Relaxed surfaces of Ca2Bi (I4/mmm)

Miller indices refer to the conventional cell with roughly a = 4.9 Å, c = 17.0 Å. A slab's termination, or an adsorbate's site, needn't be the most stable one. Unless it was free, the lattice is the bulk crystal's, which may come from another functional.

A (110) slab with Ca12 beyond the crystal's formula (4 Bi and 20 Ca atoms, net moment 0.2 μB), relaxed in r2SCAN+rVV10:
24
Lattice="6.8044 0 0 -3.4022 8.4453 0 0 0 32.031" pbc="T T F"
Ca 3.409 0 8.958
Ca 0.016 1.946 9.529
Ca 3.418 6.499 9.529
Ca 3.425 3.148 11.262
Ca 0.022 5.297 11.262
Ca 1.707 0 12.442
Ca 5.107 0 12.425
Ca -0.001 2.913 14.337
Ca 3.401 5.533 14.337
Bi 3.401 2.285 14.369
Bi -0.001 6.161 14.369
Ca 1.701 0 16.016
Ca 5.103 0 16.016
Bi 0.001 2.285 17.662
Ca 3.403 2.913 17.694
Ca 0.001 5.533 17.694
Bi 3.403 6.161 17.662
Ca 1.696 0 19.589
Ca 5.1 0 19.606
Ca -0.022 3.148 20.769
Ca 3.38 5.297 20.769
Ca 3.386 1.946 22.502
Ca -0.016 6.499 22.502
Ca 6.798 0 23.073

A (110) slab with Ca28 beyond the crystal's formula (8 Bi and 44 Ca atoms), relaxed in r2SCAN+rVV10:
52
Lattice="9.1048 0 0 -4.0196 12.623 0 0 0 32.031" pbc="T T F"
Ca 4.647 1.067 7.657
Ca 7.085 4.285 7.653
Ca 1.527 3.381 8.877
Ca 3.786 9.856 8.887
Ca 0.676 7.268 9.397
Ca 4.376 5.963 9.581
Ca -2.138 12.106 9.617
Ca 7.607 1.086 9.715
Ca 4.371 2.366 11.175
Ca 1.007 11.057 11.202
Ca 7.607 4.678 11.267
Ca -2.321 8.545 11.265
Ca 3.173 8.222 12.372
Ca 0.836 1.865 12.511
Ca 1.991 5.049 12.453
Ca 4.57 11.311 12.481
Ca 6.517 1.382 14.347
Ca 5.333 5.538 14.319
Ca -0.079 7.695 14.345
Bi 3.518 2.612 14.363
Bi -0.75 4.291 14.384
Bi 6.021 8.907 14.371
Bi 1.797 10.626 14.357
Ca -1.195 11.815 14.361
Ca 0.753 1.871 16.044
Ca 1.997 5.028 16.031
Ca 3.264 8.185 15.967
Ca 4.562 11.34 16.021
Bi 4.744 5.757 17.64
Bi 7.092 1.138 17.658
Ca 4.078 2.393 17.707
Ca -1.352 4.537 17.679
Bi 0.517 7.466 17.664
Ca -2.484 8.647 17.677
Ca 1.228 10.853 17.696
Bi -1.763 12.075 17.694
Ca 3.288 8.159 19.519
Ca 4.663 11.34 19.54
Ca 0.728 1.896 19.61
Ca 1.899 5.07 19.639
Ca 5.509 5.402 20.747
Ca 6.341 1.538 20.775
Ca -0.276 7.897 20.815
Ca -0.911 11.851 20.898
Ca 2.324 10.549 22.286
Ca 5.676 8.936 22.39
Ca 3.104 2.852 22.456
Ca -0.611 4.125 22.652
Ca 2.48 6.724 23.136
Ca 0.268 0.221 23.188
Ca 5.74 1.037 24.365
Ca -0.603 10.339 24.356

A (110) slab with Ca28 beyond the crystal's formula (8 Bi and 44 Ca atoms), relaxed in r2SCAN+rVV10:
52
Lattice="9.1048 0 0 -4.0196 12.623 0 0 0 32.031" pbc="T T F"
Ca 4.771 0.619 7.679
Ca 6.888 4.063 7.662
Ca 1.548 3.385 8.806
Ca 3.731 9.92 8.875
Ca 0.657 7.333 9.344
Ca 4.373 6.064 9.57
Ca -2.171 12.093 9.611
Ca 7.632 1.089 9.782
Ca 4.384 2.403 11.091
Ca -1.482 4.713 11.242
Ca 0.982 11.068 11.215
Ca -2.321 8.582 11.269
Ca 2.003 5.076 12.421
Ca 3.16 8.259 12.377
Ca 0.87 1.89 12.519
Ca 4.581 11.33 12.515
Ca 6.531 1.421 14.34
Bi 3.534 2.63 14.341
Ca 5.345 5.564 14.293
Ca -0.077 7.716 14.346
Bi -0.734 4.316 14.365
Bi 6.032 8.943 14.376
Bi 1.8 10.661 14.37
Ca -1.184 11.845 14.408
Ca 2.013 5.056 16.004
Ca 3.27 8.217 15.96
Ca 4.566 11.372 16.041
Ca 0.766 1.9 16.055
Bi 4.757 5.785 17.615
Bi 7.105 1.175 17.67
Ca 4.09 2.417 17.704
Ca -1.344 4.562 17.653
Bi 0.522 7.493 17.654
Ca -2.472 8.678 17.663
Ca 1.237 10.889 17.723
Bi -1.753 12.101 17.733
Ca 3.303 8.173 19.496
Ca 0.735 1.921 19.629
Ca 1.903 5.095 19.606
Ca 4.684 11.365 19.552
Ca 5.514 5.427 20.723
Ca 6.341 1.552 20.796
Ca -0.286 7.883 20.811
Ca -0.913 11.856 20.994
Ca 2.338 10.531 22.247
Ca 5.66 8.918 22.406
Ca 3.095 2.93 22.455
Ca -0.622 4.197 22.684
Ca 2.467 6.751 23.142
Ca 0.259 0.231 23.251
Ca 5.516 0.822 24.361
Ca -0.491 9.922 24.358

A (110) slab with Ca28 beyond the crystal's formula (8 Bi and 44 Ca atoms, net moment 1.2 μB), relaxed in r2SCAN+rVV10:
52
Lattice="9.1048 0 0 -4.0196 12.623 0 0 0 32.031" pbc="T T F"
Ca 4.731 0.788 7.709
Ca 6.954 4.136 7.655
Ca 1.542 3.375 8.878
Ca 3.756 9.892 8.934
Ca 0.678 7.316 9.372
Ca 4.373 6.014 9.605
Ca -2.15 12.102 9.644
Ca 7.643 1.091 9.761
Ca 4.404 2.374 11.121
Ca 7.595 4.706 11.25
Ca 0.991 11.093 11.185
Ca -2.325 8.566 11.265
Ca 1.997 5.065 12.431
Ca 3.178 8.262 12.39
Ca 0.857 1.885 12.504
Ca 4.576 11.341 12.521
Bi 3.519 2.611 14.341
Ca 5.343 5.549 14.3
Ca 6.517 1.406 14.355
Bi -0.739 4.307 14.372
Ca -0.101 7.699 14.371
Bi 6.017 8.919 14.38
Bi 1.783 10.635 14.357
Ca -1.197 11.817 14.388
Ca 0.76 1.875 16.038
Ca 2.004 5.032 16.011
Ca 3.258 8.193 15.966
Ca 4.557 11.347 16.044
Ca -1.365 4.543 17.642
Bi 4.743 5.765 17.623
Bi 7.099 1.16 17.661
Ca 4.088 2.4 17.703
Bi 0.506 7.469 17.67
Ca -2.485 8.652 17.673
Ca 1.221 10.873 17.693
Bi -1.768 12.079 17.722
Ca 3.296 8.188 19.497
Ca 0.734 1.907 19.613
Ca 1.918 5.099 19.603
Ca 4.668 11.358 19.557
Ca 5.509 5.413 20.74
Ca 6.318 1.551 20.785
Ca -0.278 7.923 20.842
Ca -0.884 11.837 20.946
Ca 2.353 10.545 22.276
Ca 3.099 2.876 22.426
Ca 5.682 8.934 22.376
Ca -0.597 4.17 22.654
Ca 2.489 6.733 23.087
Ca 0.265 0.22 23.173
Ca -0.551 10.172 24.33
Ca 5.634 0.936 24.371

A (110) slab with Ca16 beyond the crystal's formula (10 Bi and 36 Ca atoms), relaxed in r2SCAN+rVV10:
46
Lattice="6.8044 0 0 0 16.8906 0 0 0 28.6288" pbc="T T F"
Ca 1.851 4.825 8.01
Ca 5.043 6.791 8.18
Ca 5.025 10.775 8.193
Ca 5.448 2.542 8.336
Ca 5.313 15.124 8.271
Ca 1.764 12.903 8.392
Ca 1.906 0.042 9.069
Ca 1.629 8.683 9.089
Bi 3.113 6.17 10.857
Bi 3.291 10.936 10.978
Bi 0.221 14.681 11.025
Ca 2.656 3.031 11.091
Ca 6.422 5.165 11.163
Ca 0.025 11.522 11.297
Ca 3.585 14.079 11.397
Ca 5.411 0.619 11.584
Ca 5.044 8.465 12.075
Ca 1.675 8.454 12.766
Ca 1.827 16.829 13.044
Bi 3.549 2.442 14.06
Bi 6.785 6.167 14.236
Ca 6.708 13.982 14.25
Ca 3.405 5.61 14.25
Ca 0.097 2.909 14.379
Bi 0.019 10.724 14.393
Ca 3.4 11.281 14.379
Bi 3.256 14.449 14.569
Ca 4.978 0.061 15.585
Ca 5.13 8.437 15.863
Ca 1.761 8.426 16.554
Ca 1.393 16.271 17.045
Ca 3.219 2.811 17.232
Ca 6.779 5.369 17.332
Ca 0.382 11.725 17.466
Ca 4.149 13.86 17.538
Bi 6.583 2.209 17.603
Bi 3.513 5.955 17.651
Bi 3.691 10.721 17.771
Ca 5.175 8.207 19.54
Ca 4.898 16.848 19.56
Ca 5.041 3.987 20.237
Ca 1.357 14.349 20.293
Ca 1.492 1.767 20.358
Ca 1.779 6.116 20.436
Ca 1.761 10.1 20.449
Ca 4.953 12.066 20.619

A (110) slab with Ca16 beyond the crystal's formula (10 Bi and 36 Ca atoms, net moment 2.1 μB), relaxed in r2SCAN+rVV10:
46
Lattice="6.8044 0 0 0 16.8906 0 0 0 28.6288" pbc="T T F"
Ca 1.76 4.878 8.016
Ca 4.955 6.802 8.132
Ca 5.022 10.857 8.236
Ca 5.305 15.089 8.225
Ca 5.223 2.61 8.304
Ca 1.719 12.978 8.376
Ca 1.82 0.032 9.038
Ca 1.623 8.684 9.102
Bi 3.072 6.171 10.858
Bi 3.297 10.955 11.012
Bi 0.182 14.698 11.044
Ca 2.564 3.025 11.11
Ca 6.273 5.047 11.147
Ca 0.068 11.526 11.336
Ca 3.584 14.108 11.377
Ca 5.425 0.721 11.517
Ca 5.053 8.451 12.01
Ca 1.688 8.459 12.803
Ca 1.807 16.83 13.079
Bi 3.555 2.442 14.063
Bi 6.762 6.165 14.193
Ca 3.387 5.605 14.253
Ca 6.699 13.971 14.274
Ca 0.106 2.92 14.354
Bi 0.042 10.726 14.435
Ca 3.417 11.286 14.376
Bi 3.249 14.449 14.566
Ca 4.998 0.061 15.55
Ca 5.117 8.431 15.826
Ca 1.752 8.439 16.618
Ca 1.379 16.169 17.111
Ca 3.22 2.783 17.252
Ca 6.736 5.364 17.293
Ca 0.532 11.843 17.482
Ca 4.24 13.866 17.519
Bi 6.623 2.192 17.585
Bi 3.507 5.936 17.617
Bi 3.733 10.719 17.771
Ca 5.181 8.207 19.527
Ca 4.984 16.859 19.591
Ca 5.085 3.912 20.253
Ca 1.581 14.281 20.324
Ca 1.499 1.801 20.404
Ca 1.782 6.034 20.393
Ca 1.85 10.089 20.497
Ca 5.045 12.012 20.613

A (110) slab with Ca16 beyond the crystal's formula (10 Bi and 36 Ca atoms, net moment 2 μB), relaxed in r2SCAN+rVV10:
46
Lattice="6.8044 0 0 0 16.8906 0 0 0 28.6288" pbc="T T F"
Ca 1.768 4.762 8.051
Ca 4.999 6.777 8.15
Ca 5.034 10.823 8.182
Ca 5.323 15.058 8.208
Ca 5.257 2.542 8.319
Ca 1.721 12.96 8.381
Ca 1.828 0.008 9.039
Ca 1.527 8.694 9.161
Bi 3.031 6.167 10.809
Bi 3.302 10.935 10.974
Bi 0.187 14.691 11.043
Ca 2.579 3.008 11.118
Ca 6.249 5.009 11.144
Ca 0.043 11.517 11.334
Ca 3.581 14.099 11.371
Ca 5.42 0.693 11.544
Ca 5.051 8.422 11.989
Ca 1.673 8.463 12.81
Ca 1.804 16.826 13.081
Bi 3.542 2.445 14.079
Bi 6.748 6.147 14.176
Ca 3.372 5.61 14.261
Ca 6.701 13.98 14.265
Ca 0.103 2.91 14.364
Ca 3.432 11.28 14.368
Bi 0.056 10.743 14.453
Bi 3.262 14.445 14.55
Ca 5.001 0.064 15.548
Ca 5.132 8.428 15.819
Ca 1.753 8.469 16.64
Ca 1.384 16.197 17.085
Ca 3.224 2.791 17.258
Ca 6.761 5.373 17.294
Ca 0.555 11.882 17.484
Ca 4.226 13.882 17.511
Bi 6.618 2.2 17.586
Bi 3.503 5.956 17.655
Bi 3.774 10.724 17.82
Ca 5.277 8.196 19.467
Ca 4.977 16.882 19.59
Ca 5.083 3.93 20.247
Ca 1.547 14.348 20.31
Ca 1.482 1.833 20.42
Ca 1.771 6.067 20.447
Ca 1.805 10.113 20.479
Ca 5.036 12.128 20.577

A (110) slab with Ca2 beyond the crystal's formula (12 Bi and 26 Ca atoms), relaxed in r2SCAN+rVV10:
38
Lattice="9.1048 0 0 -4.0196 12.623 0 0 0 25.2266" pbc="T T F"
Ca 4.381 10.908 7.109
Ca 2.969 7.403 7.497
Ca 0.644 1.544 7.608
Bi 6.993 0.839 9.174
Bi 4.742 5.44 9.243
Bi -1.893 11.764 9.187
Bi 0.339 7.219 9.252
Ca 7.614 4.277 9.438
Ca -2.599 8.323 9.392
Ca 1.027 10.503 9.404
Ca 4.079 1.998 9.454
Ca 1.912 4.733 10.522
Ca 4.45 11.048 10.779
Ca 3.152 7.85 10.964
Ca 0.623 1.526 11.071
Ca 6.419 1.076 12.641
Bi 3.387 2.308 12.614
Bi -0.844 4.004 12.613
Ca 5.228 5.236 12.585
Ca -0.162 7.406 12.589
Bi 5.928 8.612 12.614
Bi 1.7 10.323 12.613
Ca -1.315 11.529 12.637
Ca 1.92 4.785 14.156
Ca 4.476 11.084 14.263
Ca 3.178 7.886 14.448
Ca 0.631 1.579 14.705
Ca 4.033 2.035 15.788
Ca 7.568 4.313 15.773
Ca -2.504 8.431 15.823
Ca 1.122 10.611 15.834
Bi 6.905 0.872 15.983
Bi 0.416 7.171 16.04
Bi -1.816 11.715 15.974
Bi 4.654 5.473 16.053
Ca 1.899 4.768 17.619
Ca 4.658 11.531 17.729
Ca 3.246 8.027 18.118

A (110) slab (10 Bi and 20 Ca atoms), relaxed in r2SCAN+rVV10:
30
Lattice="6.8044 0 0 -3.4022 8.4453 0 0 0 32.031" pbc="T T F"
Ca 4.588 0 7.643
Bi 3.445 2.377 9.28
Bi 0.043 6.069 9.28
Ca 0.002 2.95 9.423
Ca 3.404 5.496 9.423
Ca 1.744 0 10.628
Ca 5.094 0 10.991
Bi 0.044 2.284 12.626
Ca 3.421 2.927 12.628
Ca 0.019 5.518 12.628
Bi 3.447 6.162 12.626
Ca 1.763 0 14.258
Ca 5.162 0 14.346
Bi 3.461 2.309 16.016
Ca 0.081 2.93 16.016
Ca 3.483 5.515 16.016
Bi 0.059 6.136 16.016
Ca 5.162 0 17.685
Ca 1.763 0 17.773
Bi 0.044 2.284 19.405
Ca 3.421 2.927 19.403
Ca 0.019 5.518 19.403
Bi 3.447 6.162 19.405
Ca 5.094 0 21.04
Ca 1.744 0 21.403
Ca 0.002 2.95 22.608
Ca 3.404 5.496 22.608
Bi 3.445 2.377 22.751
Bi 0.043 6.069 22.751
Ca 4.588 0 24.388

A (110) slab with Ca2 beyond the crystal's formula (8 Bi and 18 Ca atoms, net moment 3.9 μB), relaxed in r2SCAN+rVV10:
26
Lattice="6.8044 0 0 -3.4022 8.4453 0 0 0 28.6288" pbc="T T F"
Ca 1.728 0 7.392
Ca 5.077 0 7.392
Bi 3.402 2.282 9.161
Bi 0 6.164 9.161
Ca 0 2.985 9.373
Ca 3.402 5.46 9.373
Ca 1.715 0 10.867
Ca 5.09 0 10.867
Bi 0 2.301 12.628
Ca 3.402 2.919 12.61
Ca 0 5.527 12.61
Bi 3.402 6.144 12.628
Ca 1.701 0 14.314
Ca 5.103 0 14.314
Bi 3.402 2.301 16.001
Ca 0 2.919 16.019
Ca 3.402 5.527 16.019
Bi 0 6.144 16.001
Ca 1.688 0 17.762
Ca 5.117 0 17.762
Ca 3.402 2.985 19.255
Ca 0 5.46 19.255
Bi 0 2.282 19.468
Bi 3.402 6.164 19.468
Ca 1.674 0 21.237
Ca 5.13 0 21.237

A (110) slab with Ca4 beyond the crystal's formula (12 Bi and 28 Ca atoms), relaxed in r2SCAN+rVV10:
40
Lattice="9.1048 0 0 4.0196 12.623 0 0 0 28.6288" pbc="T T F"
Ca 3.54 4.749 8.089
Ca 7.857 4.784 8.648
Ca 5.827 7.79 9.179
Ca 8.845 1.191 9.278
Bi 8.636 7.177 10.83
Bi 10.953 11.792 10.919
Bi 2.273 0.886 11.066
Ca 5.211 1.999 11.071
Bi 4.356 5.439 11.052
Ca 11.566 8.347 11.058
Ca 8.058 10.599 11.115
Ca 1.487 4.117 11.192
Ca 4.653 11.017 12.211
Ca 7.196 4.73 12.438
Ca 5.926 7.844 12.683
Ca 8.506 1.506 12.802
Bi 3.174 8.615 14.242
Ca 2.723 1.078 14.347
Bi 5.732 2.33 14.332
Ca 9.262 7.394 14.255
Bi 7.393 10.293 14.296
Ca 10.401 11.545 14.281
Bi 9.951 4.008 14.387
Ca 3.862 5.229 14.374
Ca 4.619 11.117 15.827
Ca 7.198 4.779 15.945
Ca 5.928 7.893 16.19
Ca 8.471 1.606 16.418
Ca 11.638 8.506 17.437
Ca 5.067 2.024 17.513
Ca 1.559 4.276 17.571
Bi 8.768 7.184 17.576
Ca 7.914 10.624 17.558
Bi 10.852 11.737 17.563
Bi 2.172 0.831 17.71
Bi 4.488 5.446 17.799
Ca 7.298 4.833 19.45
Ca 4.279 11.432 19.351
Ca 5.267 7.839 19.981
Ca 9.584 7.874 20.54

A (110) slab with Ca4 beyond the crystal's formula (12 Bi and 28 Ca atoms, net moment 4 μB), relaxed in r2SCAN+rVV10:
40
Lattice="9.1048 0 0 4.0196 12.623 0 0 0 28.6288" pbc="T T F"
Ca 3.881 4.326 8.059
Ca 7.49 4.69 8.919
Ca 5.835 7.875 9.187
Ca 8.734 1.198 9.265
Bi 8.636 7.159 10.822
Bi 2.244 0.91 11.017
Ca 5.22 1.982 11.003
Bi 4.397 5.468 10.986
Bi 10.959 11.766 10.954
Ca 1.485 4.142 11.14
Ca 11.548 8.36 11.11
Ca 8.062 10.626 11.112
Ca 4.663 11.023 12.205
Ca 7.2 4.733 12.526
Ca 5.921 7.858 12.643
Ca 8.51 1.516 12.793
Ca 2.714 1.086 14.32
Bi 5.733 2.329 14.336
Ca 9.253 7.398 14.273
Bi 3.167 8.598 14.263
Bi 7.392 10.294 14.293
Ca 10.41 11.537 14.309
Bi 9.957 4.025 14.366
Ca 3.871 5.225 14.356
Ca 4.615 11.107 15.836
Ca 7.203 4.765 15.985
Ca 5.925 7.89 16.103
Ca 8.461 1.6 16.424
Ca 5.063 1.997 17.517
Ca 1.576 4.263 17.519
Ca 11.639 8.481 17.488
Bi 8.728 7.155 17.643
Ca 7.905 10.641 17.625
Bi 10.88 11.713 17.612
Bi 2.165 0.857 17.674
Bi 4.489 5.464 17.807
Ca 7.29 4.748 19.442
Ca 4.391 11.425 19.364
Ca 5.634 7.933 19.71
Ca 9.244 8.297 20.57

A (110) slab with Bi beyond the crystal's formula (16 Bi and 30 Ca atoms), relaxed in r2SCAN+rVV10:
46
Lattice="9.1048 0 0 -4.0196 12.623 0 0 0 28.6288" pbc="T T F"
Ca 4.694 11.506 7.663
Bi 7.04 0.918 9.283
Bi 4.647 5.355 9.316
Bi 0.293 7.17 9.341
Bi -1.787 11.848 9.295
Ca 7.541 4.42 9.444
Ca -2.589 8.304 9.43
Ca 1.045 10.49 9.418
Ca 4.204 2.088 9.464
Ca 3.154 7.867 10.593
Ca 1.922 4.86 10.829
Ca 0.633 1.505 10.866
Ca 4.465 11.05 10.99
Ca 6.404 1.092 12.643
Bi 3.374 2.297 12.592
Bi -0.821 3.977 12.582
Ca 5.253 5.254 12.586
Ca -0.163 7.443 12.607
Bi 1.7 10.348 12.65
Bi 5.923 8.63 12.659
Ca -1.299 11.526 12.656
Ca 0.636 1.578 14.314
Ca 1.905 4.73 14.26
Ca 3.178 7.889 14.314
Ca 4.451 11.049 14.369
Bi 7.002 0.858 16.036
Ca 3.972 2.064 15.986
Ca 7.655 4.253 15.973
Bi 4.657 5.431 15.979
Bi 0.434 7.149 15.97
Ca -2.585 8.336 16.022
Ca 1.103 10.525 16.042
Bi -1.927 11.802 16.047
Ca 1.892 4.729 17.639
Ca 0.638 1.651 17.763
Ca 4.434 10.919 17.8
Ca 3.202 7.912 18.036
Ca 6.172 1.068 19.165
Ca 5.312 5.289 19.211
Ca -0.159 7.474 19.199
Ca -1.184 11.359 19.185
Bi 3.336 2.238 19.346
Bi -0.961 3.93 19.334
Bi 6.064 8.609 19.288
Bi 1.709 10.423 19.312
Ca 1.662 4.273 20.966

A (110) slab (12 Bi and 24 Ca atoms), relaxed in r2SCAN+rVV10:
36
Lattice="9.1048 0 0 -4.0196 12.623 0 0 0 25.2266" pbc="T T F"
Ca 0.703 1.736 7.732
Ca 4.382 10.887 7.732
Bi 7.03 0.804 9.135
Bi -1.945 11.819 9.135
Bi 4.763 5.381 9.219
Bi 0.322 7.242 9.219
Ca 4.179 2.124 9.488
Ca 7.65 4.397 9.467
Ca -2.565 8.226 9.467
Ca 0.906 10.499 9.488
Ca 1.927 4.777 10.477
Ca 3.158 7.846 10.477
Ca 0.634 1.575 11.105
Ca 4.452 11.048 11.105
Ca 5.209 5.234 12.484
Ca -0.124 7.389 12.484
Bi 3.394 2.305 12.597
Bi -0.851 4.007 12.629
Bi 5.937 8.616 12.629
Bi 1.691 10.318 12.597
Ca 6.438 1.078 12.743
Ca -1.353 11.545 12.743
Ca 1.909 4.736 14.122
Ca 3.176 7.887 14.122
Ca 0.616 1.534 14.75
Ca 4.469 11.089 14.75
Ca 7.468 4.188 15.738
Ca -2.383 8.435 15.738
Ca 3.998 1.915 15.76
Ca 1.088 10.708 15.76
Bi 6.884 0.93 16.007
Bi -1.799 11.693 16.007
Bi 4.618 5.508 16.092
Bi 0.468 7.115 16.092
Ca 1.84 4.576 17.494
Ca 3.246 8.047 17.494

A (110) slab (12 Bi and 24 Ca atoms, net moment 4 μB), relaxed in r2SCAN+rVV10:
36
Lattice="6.8044 0 0 0 16.8906 0 0 0 25.2266" pbc="T T F"
Bi 0 10.742 7.679
Ca 3.402 11.451 7.745
Ca 0 13.885 7.745
Bi 3.402 14.594 7.679
Ca 1.713 8.455 9.037
Ca 5.091 8.455 9.037
Ca 1.689 16.881 9.037
Ca 5.116 16.881 9.037
Bi 0 2.265 10.89
Bi 3.402 6.181 10.89
Ca 0 11.382 10.916
Ca 3.402 13.954 10.916
Bi 3.402 10.698 10.979
Bi 0 14.638 10.979
Ca 3.402 2.994 11.066
Ca 0 5.451 11.066
Ca 1.701 0 12.613
Ca 5.103 0 12.613
Ca 1.701 8.445 12.613
Ca 5.103 8.445 12.613
Bi 3.402 2.253 14.248
Bi 0 6.192 14.248
Ca 3.402 11.439 14.16
Ca 0 13.897 14.16
Ca 0 2.936 14.31
Ca 3.402 5.509 14.31
Bi 0 10.71 14.337
Bi 3.402 14.626 14.337
Ca 1.713 0.009 16.19
Ca 5.091 0.009 16.19
Ca 1.689 8.436 16.19
Ca 5.116 8.436 16.19
Bi 0 2.297 17.548
Ca 3.402 3.006 17.482
Ca 0 5.44 17.482
Bi 3.402 6.148 17.548

A (110) slab with Ca8 beyond the crystal's formula (12 Bi and 32 Ca atoms), relaxed in r2SCAN+rVV10:
44
Lattice="9.1048 0 0 4.0196 12.623 0 0 0 28.6288" pbc="T T F"
Ca 1.937 1.832 8.082
Ca 4.625 4.48 8.082
Ca 7.226 1.342 8.438
Ca 8.441 4.97 8.438
Ca 6.072 7.725 9.141
Ca 4.509 11.21 9.141
Bi 8.747 7.247 10.913
Bi 10.94 11.688 10.913
Bi 2.194 0.679 11.058
Ca 4.954 2.088 11.078
Ca 1.608 4.223 11.078
Bi 4.368 5.632 11.058
Ca 11.67 8.403 11.178
Ca 8.017 10.531 11.178
Ca 8.466 1.548 12.266
Ca 7.201 4.763 12.266
Ca 5.955 7.88 12.776
Ca 4.627 11.054 12.776
Bi 5.724 2.329 14.193
Bi 9.943 3.982 14.193
Ca 2.716 1.065 14.335
Ca 3.846 5.247 14.335
Ca 9.278 7.376 14.294
Ca 10.408 11.558 14.294
Bi 3.182 8.641 14.436
Bi 7.4 10.294 14.436
Ca 8.497 1.569 15.852
Ca 7.17 4.743 15.852
Ca 5.924 7.86 16.362
Ca 4.658 11.075 16.362
Ca 5.108 2.092 17.451
Ca 1.454 4.22 17.451
Bi 8.756 6.991 17.571
Ca 11.517 8.4 17.551
Ca 8.17 10.535 17.551
Bi 10.93 11.944 17.571
Bi 2.185 0.935 17.716
Bi 4.377 5.376 17.716
Ca 8.615 1.413 19.488
Ca 7.052 4.898 19.488
Ca 4.683 7.653 20.191
Ca 5.898 11.281 20.191
Ca 8.499 8.143 20.546
Ca 11.188 10.791 20.546

A (110) slab with Ca8 beyond the crystal's formula (12 Bi and 32 Ca atoms, net moment 0.1 μB), relaxed in r2SCAN+rVV10:
44
Lattice="9.1048 0 0 4.0196 12.623 0 0 0 28.6288" pbc="T T F"
Ca 1.945 1.865 8.112
Ca 4.617 4.446 8.112
Ca 7.301 1.443 8.525
Ca 8.366 4.868 8.525
Ca 6.041 7.749 9.176
Ca 4.541 11.186 9.176
Bi 8.742 7.225 10.888
Bi 10.945 11.709 10.888
Bi 2.206 0.669 11.056
Ca 4.956 2.092 11.089
Ca 1.606 4.219 11.089
Bi 4.356 5.642 11.056
Ca 11.665 8.406 11.167
Ca 8.022 10.529 11.167
Ca 8.477 1.558 12.269
Ca 7.19 4.753 12.269
Ca 5.951 7.883 12.774
Ca 4.631 11.052 12.774
Bi 5.713 2.334 14.203
Bi 9.954 3.977 14.203
Ca 2.715 1.051 14.338
Ca 3.848 5.26 14.338
Ca 9.277 7.363 14.291
Ca 10.41 11.572 14.291
Bi 3.17 8.646 14.426
Bi 7.412 10.289 14.426
Ca 8.494 1.571 15.855
Ca 7.173 4.74 15.855
Ca 5.935 7.87 16.36
Ca 4.647 11.065 16.36
Ca 5.102 2.094 17.461
Ca 1.46 4.217 17.461
Ca 11.519 8.404 17.54
Ca 8.168 10.531 17.54
Bi 8.768 6.981 17.573
Bi 10.919 11.954 17.573
Bi 2.179 0.914 17.741
Bi 4.383 5.398 17.741
Ca 8.584 1.437 19.452
Ca 7.083 4.874 19.452
Ca 4.758 7.755 20.104
Ca 5.823 11.18 20.104
Ca 8.507 8.177 20.516
Ca 11.179 10.758 20.516
